Relaxed surfaces of SrNi4O8 (R-3m)

Miller indices refer to the conventional cell with roughly a = 5.7 Å, c = 17.9 Å. A slab's termination, or an adsorbate's site, needn't be the most stable one. Unless it was free, the lattice is the bulk crystal's, which may come from another functional.

A (0001) slab with H2O added as an adsorbate (2 H, 32 Ni, 65 O and 8 Sr atoms, net moment 6 μB), relaxed in r2SCAN+U with the first 34 atoms held:
107
Lattice="5.6672 9.8158 0 -5.6672 9.8158 0 0 0 27.347" pbc="T T F"
Sr -2.829 5.124 6.781
Sr 2.838 5.124 6.781
O 0.006 3.514 8.367
O -2.827 13.283 8.364
O 0.006 13.33 8.367
O 2.839 13.283 8.364
O -1.483 5.796 8.477
O 1.491 5.796 8.477
O -1.483 15.612 8.477
O 1.491 15.612 8.477
O -2.829 8.225 8.571
O 2.838 8.225 8.571
O 0.004 8.357 8.557
O -4.235 10.611 8.555
O -1.424 10.61 8.555
O 1.43 10.61 8.556
O 4.241 10.61 8.556
O 0.003 18.174 8.557
Ni 0.005 1.675 9.404
Ni -1.406 4.167 9.403
Ni 1.417 4.167 9.402
Ni 0.005 11.49 9.404
Ni -1.405 13.983 9.403
Ni 1.416 13.983 9.403
Ni -2.83 6.627 9.524
Ni 0.004 6.637 9.54
Ni 2.838 6.627 9.524
Ni -4.251 9.047 9.535
Ni -1.409 9.047 9.536
Ni 1.416 9.047 9.535
Ni 4.258 9.047 9.537
Ni -2.827 11.483 9.453
Ni 2.837 11.483 9.454
Ni 0.004 16.453 9.539
O -1.394 2.569 10.332
O 1.413 2.569 10.33
O -1.398 12.385 10.331
O 1.406 12.386 10.332
O 0.006 4.817 10.426
O -2.829 4.931 10.406
O 2.838 4.931 10.409
O 0.004 14.633 10.427
O -4.146 7.447 10.522
O -1.516 7.447 10.527
O 1.524 7.446 10.526
O 4.153 7.446 10.527
O -2.831 9.788 10.537
O 0.003 9.751 10.525
O 2.836 9.775 10.548
O 0.005 19.567 10.525
Sr 0.053 3.203 12.395
Sr -0.017 13.013 12.388
Sr 2.839 8.204 12.517
Sr -2.854 8.276 12.47
O -1.283 3.948 14.334
O 1.322 13.754 14.333
O 0.005 1.667 14.385
O 1.378 3.964 14.417
O 0.169 6.414 14.379
O -2.846 6.654 14.35
O 2.823 11.362 14.447
O -0.033 11.486 14.376
O -1.339 13.805 14.408
O 0.122 16.25 14.391
O 2.846 6.636 14.53
O -4.262 8.946 14.499
O 1.43 8.914 14.513
O -1.472 9.003 14.494
O -2.851 11.374 14.476
O 4.196 8.955 14.559
Ni 2.85 14.622 15.24
Ni -1.393 7.3 15.332
Ni 0.033 4.832 15.354
Ni -0.031 9.784 15.423
Ni -4.264 12.215 15.412
Ni -1.427 12.22 15.405
Ni 1.402 12.198 15.366
Ni 4.246 12.2 15.373
Ni 0.026 14.643 15.354
Ni 1.406 17.105 15.389
Ni 1.411 7.306 15.481
Ni -2.87 9.821 15.473
Ni 2.794 9.769 15.492
Ni 5.635 9.777 15.45
Ni -2.82 14.664 15.471
Ni -1.41 17.121 15.52
O -0.016 3.213 16.33
O -1.352 5.655 16.272
O 1.364 10.61 16.348
O 2.822 12.916 16.311
O 0.003 13.031 16.323
O 1.41 15.489 16.3
O -0.044 8.003 16.428
O -2.924 8.181 16.444
O -4.284 10.614 16.375
O -1.463 10.63 16.374
O 4.216 10.621 16.374
O -2.842 12.905 16.392
O 1.29 5.714 16.467
O 2.688 8.219 16.521
O -1.239 15.472 16.464
O 0.046 17.796 16.482
H -2.973 8.023 17.436
Sr -0.428 6.479 18.155
Sr 0.339 16.204 18.186
O -2.903 7.154 18.854
H -2.908 7.849 19.521

A (0001) slab with H2O added as an adsorbate (2 H, 32 Ni, 65 O and 8 Sr atoms, net moment 6 μB), relaxed in r2SCAN+U with the first 34 atoms held:
107
Lattice="5.6672 9.8158 0 -5.6672 9.8158 0 0 0 27.347" pbc="T T F"
Sr -2.829 5.124 6.781
Sr 2.838 5.124 6.781
O 0.006 3.514 8.367
O -2.827 13.283 8.364
O 0.006 13.33 8.367
O 2.839 13.283 8.364
O -1.483 5.796 8.477
O 1.491 5.796 8.477
O -1.483 15.612 8.477
O 1.491 15.612 8.477
O -2.829 8.225 8.571
O 2.838 8.225 8.571
O 0.004 8.357 8.557
O -4.235 10.611 8.555
O -1.424 10.61 8.555
O 1.43 10.61 8.556
O 4.241 10.61 8.556
O 0.003 18.174 8.557
Ni 0.005 1.675 9.404
Ni -1.406 4.167 9.403
Ni 1.417 4.167 9.402
Ni 0.005 11.49 9.404
Ni -1.405 13.983 9.403
Ni 1.416 13.983 9.403
Ni -2.83 6.627 9.524
Ni 0.004 6.637 9.54
Ni 2.838 6.627 9.524
Ni -4.251 9.047 9.535
Ni -1.409 9.047 9.536
Ni 1.416 9.047 9.535
Ni 4.258 9.047 9.537
Ni -2.827 11.483 9.453
Ni 2.837 11.483 9.454
Ni 0.004 16.453 9.539
O -1.393 2.569 10.332
O 1.415 2.568 10.325
O -1.4 12.384 10.327
O 1.406 12.385 10.332
O 0.006 4.817 10.426
O -2.829 4.931 10.406
O 2.838 4.931 10.409
O 0.004 14.632 10.428
O -4.144 7.448 10.526
O -1.517 7.448 10.53
O 1.523 7.445 10.526
O 4.153 7.446 10.528
O -2.83 9.786 10.539
O 0.004 9.751 10.526
O 2.836 9.778 10.546
O 0.004 19.567 10.525
Sr 0.088 3.189 12.386
Sr -0.05 12.987 12.384
Sr 2.825 8.223 12.495
Sr -2.841 8.289 12.5
O -1.277 3.957 14.316
O 1.311 13.778 14.335
O 0.025 1.661 14.355
O 1.382 3.988 14.376
O 0.191 6.439 14.387
O -2.883 6.649 14.393
O 2.845 11.339 14.439
O -2.814 11.522 14.376
O 0.01 11.482 14.355
O -1.32 13.826 14.384
O 2.881 6.632 14.489
O -1.447 8.94 14.53
O 1.452 8.909 14.532
O 4.248 8.912 14.55
O -0.01 16.339 14.478
O -4.243 8.9 14.557
Ni 0.046 4.827 15.332
Ni 2.851 14.625 15.251
Ni -1.393 7.287 15.382
Ni 0.002 9.776 15.431
Ni -4.227 12.225 15.365
Ni -1.407 12.224 15.365
Ni 1.427 12.2 15.357
Ni 4.274 12.204 15.351
Ni 0.01 14.643 15.362
Ni -2.81 14.653 15.423
Ni 1.438 7.284 15.472
Ni -2.831 9.808 15.483
Ni 2.846 9.769 15.477
Ni -1.397 17.122 15.505
Ni 1.394 17.095 15.459
Ni 0.015 19.599 15.452
O -0.006 3.219 16.302
O -1.327 5.64 16.28
O 1.433 10.618 16.344
O -4.254 10.658 16.348
O -1.383 10.658 16.342
O 2.852 12.922 16.296
O 0.036 13.042 16.308
O 1.373 15.457 16.34
O 1.325 5.689 16.436
O 4.255 10.628 16.351
O -2.816 12.905 16.355
O 0.018 7.975 16.464
O 2.856 8.129 16.459
O -1.283 15.511 16.455
O 0.01 17.803 16.529
O -2.957 7.998 16.578
H -2.934 7.525 17.46
H -2.834 5.658 18.077
Sr -0.313 6.392 18.177
Sr 0.296 16.188 18.241
O -2.85 6.392 18.711

A (0001) slab (32 Ni, 64 O and 8 Sr atoms, net moment 4 μB), relaxed in r2SCAN+U with the first 34 atoms held:
104
Lattice="5.6672 9.8158 0 -5.6672 9.8158 0 0 0 27.347" pbc="T T F"
Sr -2.829 5.124 6.781
Sr 2.838 5.124 6.781
O 0.006 3.514 8.367
O -2.827 13.283 8.364
O 0.006 13.33 8.367
O 2.839 13.283 8.364
O -1.483 5.796 8.477
O 1.491 5.796 8.477
O -1.483 15.612 8.477
O 1.491 15.612 8.477
O -2.829 8.225 8.571
O 2.838 8.225 8.571
O 0.004 8.357 8.557
O -4.235 10.611 8.555
O -1.424 10.61 8.555
O 1.43 10.61 8.556
O 4.241 10.61 8.556
O 0.003 18.174 8.557
Ni 0.005 1.675 9.404
Ni -1.406 4.167 9.403
Ni 1.417 4.167 9.402
Ni 0.005 11.49 9.404
Ni -1.405 13.983 9.403
Ni 1.416 13.983 9.403
Ni -2.83 6.627 9.524
Ni 0.004 6.637 9.54
Ni 2.838 6.627 9.524
Ni -4.251 9.047 9.535
Ni -1.409 9.047 9.536
Ni 1.416 9.047 9.535
Ni 4.258 9.047 9.537
Ni -2.827 11.483 9.453
Ni 2.837 11.483 9.454
Ni 0.004 16.453 9.539
O -1.395 2.569 10.332
O 1.414 2.568 10.327
O -1.398 12.384 10.328
O 1.407 12.385 10.332
O 0.006 4.817 10.426
O -2.829 4.931 10.406
O 2.838 4.931 10.409
O 0.005 14.632 10.429
O -4.143 7.449 10.528
O -1.517 7.448 10.53
O 1.521 7.445 10.523
O 4.153 7.446 10.527
O -2.83 9.783 10.541
O 0.004 9.751 10.526
O 2.836 9.781 10.544
O 0.004 19.568 10.524
Sr 0.066 3.19 12.383
Sr -0.035 12.988 12.388
Sr 2.822 8.231 12.478
Sr -2.831 8.277 12.517
O -1.289 3.972 14.344
O 0.019 1.667 14.354
O 1.365 3.976 14.363
O 0.161 6.442 14.398
O 2.865 6.629 14.439
O -2.873 6.653 14.441
O 2.842 11.352 14.441
O -2.809 11.497 14.4
O 0.013 11.478 14.368
O -1.31 13.803 14.375
O 1.321 13.784 14.36
O -4.253 8.893 14.542
O 1.439 8.914 14.517
O 4.236 8.918 14.51
O -0.026 16.319 14.455
O -1.46 8.929 14.577
Ni 0.042 4.822 15.336
Ni 2.85 14.637 15.312
Ni 1.442 7.289 15.438
Ni -0.001 9.777 15.446
Ni -4.227 12.214 15.368
Ni -1.405 12.211 15.378
Ni 1.428 12.201 15.372
Ni 4.27 12.207 15.361
Ni -2.804 14.636 15.361
Ni 0.011 14.642 15.362
Ni 0.009 19.599 15.426
Ni -1.425 7.301 15.462
Ni -2.841 9.761 15.535
Ni 2.841 9.772 15.46
Ni -1.409 17.124 15.45
Ni 1.409 17.117 15.468
O -0.003 3.216 16.312
O 1.443 10.615 16.35
O 4.252 10.619 16.339
O 2.853 12.914 16.32
O 0.035 13.035 16.324
O -1.314 5.639 16.352
O 1.374 5.68 16.396
O 2.852 8.127 16.428
O -4.265 10.645 16.353
O -1.371 10.656 16.373
O -2.819 12.907 16.353
O -1.315 15.519 16.423
O 1.363 15.471 16.377
O 0.048 7.984 16.483
O -0.03 17.835 16.482
O -3.007 7.992 16.611
Sr -0.053 6.353 18.065
Sr 0.148 16.26 18.093

A (0001) slab with NH3 added as an adsorbate (3 H, 1 N, 32 Ni, 64 O and 8 Sr atoms, net moment 6 μB), relaxed in r2SCAN+U with the first 34 atoms held:
108
Lattice="5.6672 9.8158 0 -5.6672 9.8158 0 0 0 27.347" pbc="T T F"
Sr -2.829 5.124 6.781
Sr 2.838 5.124 6.781
O 0.006 3.514 8.367
O -2.827 13.283 8.364
O 0.006 13.33 8.367
O 2.839 13.283 8.364
O -1.483 5.796 8.477
O 1.491 5.796 8.477
O -1.483 15.612 8.477
O 1.491 15.612 8.477
O -2.829 8.225 8.571
O 2.838 8.225 8.571
O 0.004 8.357 8.557
O -4.235 10.611 8.555
O -1.424 10.61 8.555
O 1.43 10.61 8.556
O 4.241 10.61 8.556
O 0.003 18.174 8.557
Ni 0.005 1.675 9.404
Ni -1.406 4.167 9.403
Ni 1.417 4.167 9.402
Ni 0.005 11.49 9.404
Ni -1.405 13.983 9.403
Ni 1.416 13.983 9.403
Ni -2.83 6.627 9.524
Ni 0.004 6.637 9.54
Ni 2.838 6.627 9.524
Ni -4.251 9.047 9.535
Ni -1.409 9.047 9.536
Ni 1.416 9.047 9.535
Ni 4.258 9.047 9.537
Ni -2.827 11.483 9.453
Ni 2.837 11.483 9.454
Ni 0.004 16.453 9.539
O -1.397 2.569 10.335
O 1.407 2.57 10.336
O -1.397 12.385 10.329
O 1.408 12.386 10.332
O 0.005 4.81 10.435
O -2.829 4.931 10.408
O 2.839 4.931 10.408
O 0.005 14.638 10.423
O -4.144 7.448 10.522
O -1.509 7.443 10.518
O 1.523 7.446 10.526
O 4.152 7.447 10.528
O 0.004 9.75 10.525
O -2.83 9.782 10.539
O 2.836 9.783 10.543
O 0.003 19.568 10.524
Sr -0.017 3.189 12.425
Sr -0.007 13.04 12.368
Sr -2.793 8.229 12.479
Sr 2.831 8.252 12.501
O -1.372 13.844 14.317
O 1.332 13.818 14.332
O 0.094 16.314 14.348
O -1.329 3.967 14.439
O 1.279 3.968 14.427
O -2.831 6.644 14.432
O -4.184 8.944 14.426
O -1.474 9.092 14.435
O -0.058 11.543 14.354
O -0.079 1.611 14.515
O 0.011 6.441 14.474
O 2.787 6.695 14.479
O 1.375 8.949 14.486
O 4.122 9.052 14.544
O -2.898 11.438 14.455
O 2.777 11.425 14.498
Ni 2.808 4.886 15.348
Ni -0.007 14.723 15.269
Ni 1.362 2.397 15.446
Ni -0.025 4.831 15.439
Ni -1.453 7.338 15.426
Ni -2.876 9.813 15.43
Ni -0.073 9.836 15.396
Ni -1.475 12.261 15.352
Ni 1.36 12.252 15.377
Ni 2.821 14.684 15.368
Ni 1.399 17.178 15.394
Ni 1.365 7.357 15.454
Ni 4.221 7.381 15.459
Ni 2.731 9.821 15.509
Ni 5.604 9.798 15.469
Ni 4.172 12.216 15.487
O -1.488 10.69 16.35
O -0.054 13.105 16.296
O 1.299 15.558 16.348
O -0.037 3.207 16.413
O 1.331 5.738 16.44
O -0.071 8.079 16.442
O -2.905 8.219 16.39
O -4.274 10.592 16.381
O 1.294 10.66 16.358
O -2.869 12.96 16.361
O 2.734 12.961 16.389
O -1.308 15.516 16.363
O -0.003 17.953 16.356
O -1.35 5.601 16.506
O 2.631 8.246 16.493
O 4.051 10.665 16.481
Sr -0.045 6.518 18.092
H -2.24 12.697 18.094
Sr -0.029 14.685 18.095
H -1.012 11.802 18.525
N -1.544 12.605 18.859
H -2.057 12.273 19.668

A (0001) slab with NH3 added as an adsorbate (3 H, 1 N, 32 Ni, 64 O and 8 Sr atoms, net moment 6 μB), relaxed in r2SCAN+U with the first 34 atoms held:
108
Lattice="5.6672 9.8158 0 -5.6672 9.8158 0 0 0 27.347" pbc="T T F"
Sr -2.829 5.124 6.781
Sr 2.838 5.124 6.781
O 0.006 3.514 8.367
O -2.827 13.283 8.364
O 0.006 13.33 8.367
O 2.839 13.283 8.364
O -1.483 5.796 8.477
O 1.491 5.796 8.477
O -1.483 15.612 8.477
O 1.491 15.612 8.477
O -2.829 8.225 8.571
O 2.838 8.225 8.571
O 0.004 8.357 8.557
O -4.235 10.611 8.555
O -1.424 10.61 8.555
O 1.43 10.61 8.556
O 4.241 10.61 8.556
O 0.003 18.174 8.557
Ni 0.005 1.675 9.404
Ni -1.406 4.167 9.403
Ni 1.417 4.167 9.402
Ni 0.005 11.49 9.404
Ni -1.405 13.983 9.403
Ni 1.416 13.983 9.403
Ni -2.83 6.627 9.524
Ni 0.004 6.637 9.54
Ni 2.838 6.627 9.524
Ni -4.251 9.047 9.535
Ni -1.409 9.047 9.536
Ni 1.416 9.047 9.535
Ni 4.258 9.047 9.537
Ni -2.827 11.483 9.453
Ni 2.837 11.483 9.454
Ni 0.004 16.453 9.539
O -1.396 2.569 10.332
O 1.41 2.57 10.332
O -1.395 12.385 10.332
O 1.408 12.386 10.333
O 0.005 4.817 10.426
O -2.829 4.931 10.408
O 2.839 4.931 10.408
O 0.005 14.633 10.428
O -4.146 7.446 10.523
O -1.515 7.446 10.527
O 1.523 7.446 10.524
O 4.154 7.446 10.524
O -2.83 9.782 10.543
O 0.003 9.751 10.525
O 2.836 9.781 10.542
O 0.004 19.567 10.525
Sr 0.01 3.211 12.398
Sr 0.008 13.018 12.398
Sr -2.844 8.24 12.489
Sr 2.846 8.237 12.488
O -0.024 1.678 14.384
O -1.319 3.974 14.382
O 1.337 3.956 14.391
O 0.126 6.411 14.382
O -2.857 6.649 14.445
O 2.845 6.634 14.44
O -0.033 11.486 14.387
O -1.318 13.781 14.398
O 1.331 13.772 14.392
O 0.095 16.236 14.425
O -4.266 8.925 14.5
O 1.425 8.92 14.471
O -1.486 8.987 14.51
O 4.19 9.012 14.495
O -2.862 11.378 14.47
O 2.806 11.383 14.459
Ni 0.018 4.832 15.366
Ni -1.424 7.311 15.417
Ni 1.416 7.305 15.414
Ni -0.04 9.778 15.41
Ni 5.619 9.789 15.426
Ni -4.278 12.205 15.402
Ni -1.441 12.202 15.409
Ni 1.39 12.2 15.396
Ni 4.228 12.209 15.395
Ni -2.829 14.639 15.372
Ni 0.013 14.633 15.384
Ni 2.839 14.642 15.359
Ni -1.432 17.125 15.435
Ni 1.399 17.127 15.442
Ni -2.89 9.781 15.48
Ni 2.789 9.778 15.463
O -0.02 3.213 16.343
O 1.353 10.589 16.349
O -1.32 5.664 16.385
O 1.354 5.707 16.394
O 0 8.007 16.409
O -4.309 10.604 16.365
O -1.478 10.612 16.383
O 4.194 10.621 16.369
O -2.859 12.903 16.372
O 2.808 12.904 16.361
O -0.015 13.016 16.351
O -1.319 15.431 16.432
O 1.358 15.514 16.411
O -2.978 8.206 16.487
O 2.718 8.193 16.454
O -0.033 17.826 16.453
Sr -0.05 6.457 18.122
Sr -0.024 16.229 18.082
H -2.121 8.602 18.174
H -0.784 9.392 18.505
N -1.39 8.67 18.899
H -1.828 9.103 19.705

A (0001) slab with NH3 added as an adsorbate (3 H, 1 N, 32 Ni, 64 O and 8 Sr atoms, net moment 6 μB), relaxed in r2SCAN+U with the first 34 atoms held:
108
Lattice="5.6672 9.8158 0 -5.6672 9.8158 0 0 0 27.347" pbc="T T F"
Sr -2.829 5.124 6.781
Sr 2.838 5.124 6.781
O 0.006 3.514 8.367
O -2.827 13.283 8.364
O 0.006 13.33 8.367
O 2.839 13.283 8.364
O -1.483 5.796 8.477
O 1.491 5.796 8.477
O -1.483 15.612 8.477
O 1.491 15.612 8.477
O -2.829 8.225 8.571
O 2.838 8.225 8.571
O 0.004 8.357 8.557
O -4.235 10.611 8.555
O -1.424 10.61 8.555
O 1.43 10.61 8.556
O 4.241 10.61 8.556
O 0.003 18.174 8.557
Ni 0.005 1.675 9.404
Ni -1.406 4.167 9.403
Ni 1.417 4.167 9.402
Ni 0.005 11.49 9.404
Ni -1.405 13.983 9.403
Ni 1.416 13.983 9.403
Ni -2.83 6.627 9.524
Ni 0.004 6.637 9.54
Ni 2.838 6.627 9.524
Ni -4.251 9.047 9.535
Ni -1.409 9.047 9.536
Ni 1.416 9.047 9.535
Ni 4.258 9.047 9.537
Ni -2.827 11.483 9.453
Ni 2.837 11.483 9.454
Ni 0.004 16.453 9.539
O -1.396 2.569 10.332
O 1.41 2.57 10.332
O -1.395 12.385 10.332
O 1.408 12.386 10.332
O 0.005 4.817 10.426
O -2.829 4.931 10.408
O 2.839 4.931 10.408
O 0.005 14.633 10.428
O -4.146 7.447 10.523
O -1.515 7.446 10.527
O 1.523 7.446 10.524
O 4.154 7.446 10.525
O -2.83 9.782 10.542
O 0.004 9.75 10.525
O 2.836 9.782 10.542
O 0.004 19.567 10.525
Sr 0.011 3.213 12.399
Sr 0.011 13.02 12.397
Sr -2.84 8.24 12.488
Sr 2.841 8.238 12.487
O -0.023 1.679 14.385
O -1.317 3.974 14.384
O 1.337 3.958 14.389
O 0.123 6.414 14.385
O -2.848 6.649 14.444
O 2.841 6.641 14.439
O -0.03 11.489 14.386
O -1.316 13.786 14.391
O 1.334 13.773 14.389
O 0.113 16.236 14.409
O -4.263 8.928 14.499
O 1.424 8.925 14.475
O -1.485 8.992 14.509
O 4.188 8.998 14.507
O -2.859 11.381 14.468
O 2.809 11.383 14.461
Ni 0.02 4.834 15.369
Ni -1.422 7.314 15.418
Ni 1.415 7.309 15.417
Ni -0.04 9.783 15.411
Ni 5.622 9.787 15.429
Ni -4.276 12.208 15.401
Ni -1.439 12.207 15.405
Ni 1.393 12.202 15.396
Ni 4.23 12.209 15.397
Ni -2.829 14.644 15.366
Ni 0.018 14.639 15.373
Ni 2.844 14.644 15.361
Ni -1.429 17.128 15.433
Ni 1.405 17.128 15.437
Ni -2.887 9.785 15.478
Ni 2.787 9.778 15.469
O -0.018 3.214 16.344
O 1.355 10.594 16.349
O -0.015 13.023 16.347
O -1.315 5.664 16.391
O 1.356 5.71 16.394
O -0.003 8.012 16.411
O -4.306 10.606 16.364
O -1.476 10.617 16.382
O 4.197 10.62 16.372
O -2.856 12.909 16.369
O 2.81 12.906 16.362
O -1.318 15.452 16.411
O 1.36 15.515 16.405
O -2.975 8.209 16.484
O 2.704 8.199 16.465
O -0.024 17.824 16.452
Sr -0.043 6.467 18.124
Sr -0.021 16.228 18.077
H -2.189 8.537 18.167
H -0.88 9.369 18.487
N -1.46 8.633 18.893
H -1.913 9.062 19.692

A (0001) slab with NH3 added as an adsorbate (3 H, 1 N, 32 Ni, 64 O and 8 Sr atoms, net moment 6 μB), relaxed in r2SCAN+U with the first 34 atoms held:
108
Lattice="5.6672 9.8158 0 -5.6672 9.8158 0 0 0 27.347" pbc="T T F"
Sr -2.829 5.124 6.781
Sr 2.838 5.124 6.781
O 0.006 3.514 8.367
O -2.827 13.283 8.364
O 0.006 13.33 8.367
O 2.839 13.283 8.364
O -1.483 5.796 8.477
O 1.491 5.796 8.477
O -1.483 15.612 8.477
O 1.491 15.612 8.477
O -2.829 8.225 8.571
O 2.838 8.225 8.571
O 0.004 8.357 8.557
O -4.235 10.611 8.555
O -1.424 10.61 8.555
O 1.43 10.61 8.556
O 4.241 10.61 8.556
O 0.003 18.174 8.557
Ni 0.005 1.675 9.404
Ni -1.406 4.167 9.403
Ni 1.417 4.167 9.402
Ni 0.005 11.49 9.404
Ni -1.405 13.983 9.403
Ni 1.416 13.983 9.403
Ni -2.83 6.627 9.524
Ni 0.004 6.637 9.54
Ni 2.838 6.627 9.524
Ni -4.251 9.047 9.535
Ni -1.409 9.047 9.536
Ni 1.416 9.047 9.535
Ni 4.258 9.047 9.537
Ni -2.827 11.483 9.453
Ni 2.837 11.483 9.454
Ni 0.004 16.453 9.539
O -1.397 2.568 10.333
O 1.41 2.569 10.332
O -1.393 12.387 10.334
O 1.407 12.387 10.333
O 0.005 4.808 10.435
O -2.829 4.931 10.408
O 2.839 4.93 10.408
O 0.005 14.642 10.42
O -4.146 7.446 10.52
O -1.511 7.443 10.52
O 1.523 7.447 10.527
O 4.15 7.449 10.53
O 0.004 9.749 10.523
O -2.831 9.779 10.541
O 2.837 9.784 10.543
O 0.003 19.569 10.525
Sr 0.012 3.139 12.402
Sr 0.001 13.094 12.386
Sr -2.82 8.225 12.476
Sr 2.817 8.268 12.507
O -3.078 11.354 14.333
O -1.331 13.921 14.319
O -1.353 3.996 14.386
O 1.253 3.995 14.388
O -4.229 8.899 14.403
O -1.497 9.112 14.377
O 0.005 11.614 14.362
O 1.383 13.924 14.389
O 0.054 16.35 14.383
O -0.15 1.617 14.481
O -2.88 6.531 14.471
O -0.043 6.491 14.479
O 2.752 6.73 14.496
O 1.343 8.992 14.507
O 2.752 11.458 14.497
O 4.088 9.071 14.567
Ni 2.784 4.899 15.332
Ni -1.486 12.285 15.301
Ni -0.012 14.768 15.32
Ni 1.33 2.391 15.385
Ni -0.054 4.842 15.401
Ni -1.482 7.355 15.403
Ni -2.916 9.817 15.369
Ni -0.106 9.87 15.381
Ni 1.362 12.319 15.404
Ni 2.797 14.704 15.395
Ni 1.367 17.176 15.42
Ni 1.329 7.392 15.466
Ni 4.188 7.405 15.482
Ni 5.571 9.81 15.452
Ni 2.698 9.867 15.523
Ni 4.164 12.256 15.45
O -4.312 10.596 16.331
O -1.531 10.678 16.279
O -2.924 12.946 16.29
O -0.059 3.238 16.371
O 1.276 5.752 16.431
O -0.115 8.104 16.447
O -2.882 8.202 16.362
O 1.277 10.729 16.374
O 2.775 13.114 16.352
O 0.05 13.204 16.376
O -1.344 15.539 16.378
O 1.288 15.594 16.422
O -0.013 17.97 16.371
O -1.441 5.545 16.456
O 2.591 8.282 16.508
O 4.023 10.73 16.479
H -2.335 12.748 17.993
Sr -0.149 6.506 18.059
Sr -0.111 14.717 18.147
H -1.135 11.847 18.495
N -1.681 12.653 18.799
H -2.246 12.322 19.573

A (0001) slab (32 Ni, 64 O and 8 Sr atoms, net moment 6 μB), relaxed in r2SCAN+U with the first 34 atoms held:
104
Lattice="5.6672 9.8158 0 -5.6672 9.8158 0 0 0 27.347" pbc="T T F"
Sr -2.829 5.124 6.781
Sr 2.838 5.124 6.781
O 0.006 3.514 8.367
O -2.827 13.283 8.364
O 0.006 13.33 8.367
O 2.839 13.283 8.364
O -1.483 5.796 8.477
O 1.491 5.796 8.477
O -1.483 15.612 8.477
O 1.491 15.612 8.477
O -2.829 8.225 8.571
O 2.838 8.225 8.571
O 0.004 8.357 8.557
O -4.235 10.611 8.555
O -1.424 10.61 8.555
O 1.43 10.61 8.556
O 4.241 10.61 8.556
O 0.003 18.174 8.557
Ni 0.005 1.675 9.404
Ni -1.406 4.167 9.403
Ni 1.417 4.167 9.402
Ni 0.005 11.49 9.404
Ni -1.405 13.983 9.403
Ni 1.416 13.983 9.403
Ni -2.83 6.627 9.524
Ni 0.004 6.637 9.54
Ni 2.838 6.627 9.524
Ni -4.251 9.047 9.535
Ni -1.409 9.047 9.536
Ni 1.416 9.047 9.535
Ni 4.258 9.047 9.537
Ni -2.827 11.483 9.453
Ni 2.837 11.483 9.454
Ni 0.004 16.453 9.539
O -1.396 2.569 10.332
O 1.41 2.569 10.331
O -1.395 12.385 10.332
O 1.408 12.386 10.332
O 0.005 4.817 10.426
O -2.829 4.931 10.408
O 2.838 4.931 10.408
O 0.005 14.633 10.427
O -4.145 7.447 10.524
O -1.515 7.446 10.527
O 1.523 7.446 10.524
O 4.153 7.447 10.526
O -2.83 9.782 10.542
O 0.004 9.75 10.525
O 2.836 9.781 10.543
O 0.004 19.567 10.524
Sr 0.012 3.205 12.396
Sr 0.01 13.02 12.396
Sr -2.835 8.243 12.49
Sr 2.834 8.241 12.491
O -0.024 1.673 14.38
O -1.315 3.973 14.381
O 1.337 3.958 14.383
O 0.115 6.417 14.398
O -2.839 6.647 14.443
O 2.83 6.644 14.445
O -0.026 11.486 14.382
O -1.315 13.788 14.383
O 1.335 13.772 14.383
O 0.111 16.233 14.401
O -4.259 8.925 14.496
O 1.412 8.923 14.494
O -1.483 8.991 14.515
O 4.185 8.993 14.51
O -2.858 11.377 14.463
O 2.809 11.377 14.461
Ni 0.02 4.825 15.365
Ni -1.428 7.313 15.431
Ni 1.411 7.31 15.43
Ni -0.043 9.784 15.426
Ni 5.623 9.785 15.425
Ni -4.274 12.203 15.394
Ni -1.437 12.204 15.397
Ni 1.394 12.202 15.393
Ni 4.23 12.205 15.394
Ni -2.823 14.64 15.358
Ni 0.019 14.639 15.367
Ni 2.843 14.64 15.355
Ni -1.428 17.127 15.432
Ni 1.409 17.126 15.431
Ni -2.884 9.779 15.48
Ni 2.785 9.778 15.477
O -0.016 3.209 16.338
O -0.014 13.023 16.34
O -1.317 5.645 16.402
O 1.363 5.696 16.398
O -0.016 8.009 16.442
O -4.308 10.605 16.358
O -1.472 10.62 16.376
O 1.36 10.602 16.356
O 4.198 10.62 16.371
O -2.855 12.906 16.36
O 2.812 12.906 16.357
O -1.315 15.455 16.408
O 1.364 15.512 16.397
O -0.02 17.824 16.443
O -2.971 8.197 16.48
O 2.7 8.197 16.476
Sr -0.007 6.424 18.069
Sr -0.003 16.238 18.07

A (0001) slab (16 Ni, 32 O and 4 Sr atoms), relaxed in r2SCAN+U:
52
Lattice="5.6672 0 0 0 9.8158 0 0 0 27.347" pbc="T T F"
Sr 2.82 5.19 6.773
O 2.827 3.504 8.33
O 5.662 3.548 8.336
O 1.408 0.804 8.524
O 4.22 0.802 8.522
O 1.472 5.83 8.479
O 4.166 5.832 8.481
O 2.819 8.245 8.571
O 5.653 8.37 8.559
Ni 2.823 1.686 9.41
Ni 5.656 1.694 9.36
Ni 1.403 4.191 9.381
Ni 4.249 4.191 9.379
Ni 2.821 6.652 9.531
Ni 1.397 9.07 9.529
Ni 4.239 9.071 9.528
Ni 5.655 6.658 9.556
O 1.401 2.586 10.288
O 4.26 2.583 10.284
O 5.658 4.827 10.415
O 2.824 4.943 10.395
O 2.817 0 10.527
O 1.51 7.477 10.535
O 4.135 7.478 10.536
O 5.649 9.787 10.51
Sr 5.663 3.142 12.349
Sr 2.824 8.317 12.498
O 0.005 1.642 14.315
O 2.839 1.671 14.332
O 1.311 3.981 14.308
O 4.353 3.98 14.308
O 5.664 6.513 14.449
O 2.831 6.63 14.429
O 1.42 8.87 14.555
O 4.229 8.873 14.559
Ni 1.424 2.387 15.314
Ni 4.249 2.387 15.315
Ni 0 4.805 15.314
Ni 2.834 4.799 15.289
Ni 5.666 9.77 15.433
Ni 1.418 7.266 15.463
Ni 4.241 7.265 15.465
Ni 2.832 9.762 15.483
O 1.413 0.837 16.318
O 4.269 0.84 16.321
O 2.835 3.086 16.284
O 0.002 3.211 16.273
O 1.349 5.626 16.365
O 4.322 5.625 16.365
O 2.827 7.909 16.507
O 5.661 7.954 16.513
Sr 0.003 6.27 18.071
